Relaxed point defects in Th2Pd2Bi (P4/mbm)

Each is one defect in a periodic cell, named by the atoms that it adds and removes. Nearby atoms may have rearranged, and its site needn't be the most stable one. Unless it was free, the lattice is the bulk crystal's, which may come from another functional.

One Th vacancy (Bi12Pd24Th23), relaxed in r2SCAN:
59
Lattice="7.843 7.843 0 -7.843 7.843 0 0 0 12.032" pbc="T T T"
Th -1.291 2.631 0
Th 5.231 6.435 0
Th -2.483 6.478 0
Th 2.513 9.153 0
Th -5.287 9.282 0
Th -1.395 10.37 0
Th 1.345 13.11 0
Pd 4.938 8.86 1.936
Bi 3.871 3.958 1.976
Pd -4.904 6.86 1.954
Pd 2.982 6.904 2.018
Bi 0.037 7.792 1.976
Pd -2.948 8.817 2.022
Pd 0.97 10.769 2.005
Bi 3.898 11.76 1.983
Pd -0.996 12.735 2.005
Bi -0.005 15.663 1.983
Pd 0.979 2.925 2.063
Pd -0.997 4.9 2.063
Th -1.359 2.563 3.988
Th 1.38 5.301 3.968
Th -2.562 6.47 4.004
Th 5.279 6.486 3.996
Th -5.295 9.203 4.004
Th 2.565 9.2 3.996
Th -1.367 10.397 4.003
Th 1.36 13.124 4.007
Pd 0.986 2.947 6.016
Bi 3.92 3.926 6.016
Pd -0.974 4.908 6.016
Pd -4.906 6.858 6.016
Pd 2.942 6.864 6.016
Bi 0.005 7.842 6.016
Bi 7.835 7.845 6.016
Pd -2.94 8.825 6.016
Pd 4.908 8.83 6.016
Pd 0.987 10.783 6.016
Bi 3.924 11.756 6.016
Pd -0.981 12.752 6.016
Th -1.359 2.563 8.044
Th -2.562 6.47 8.028
Th 5.279 6.486 8.036
Th -5.295 9.203 8.028
Th 2.565 9.2 8.036
Th -1.367 10.397 8.029
Th 1.36 13.124 8.025
Th 1.38 5.301 8.064
Pd 0.979 2.925 9.969
Pd -0.997 4.9 9.969
Pd 2.982 6.904 10.014
Pd -2.948 8.817 10.01
Pd 0.97 10.769 10.027
Bi 3.898 11.76 10.049
Pd -0.996 12.735 10.027
Bi -0.005 15.663 10.049
Bi 3.871 3.958 10.056
Pd -4.904 6.86 10.078
Bi 0.037 7.792 10.056
Pd 4.938 8.86 10.096
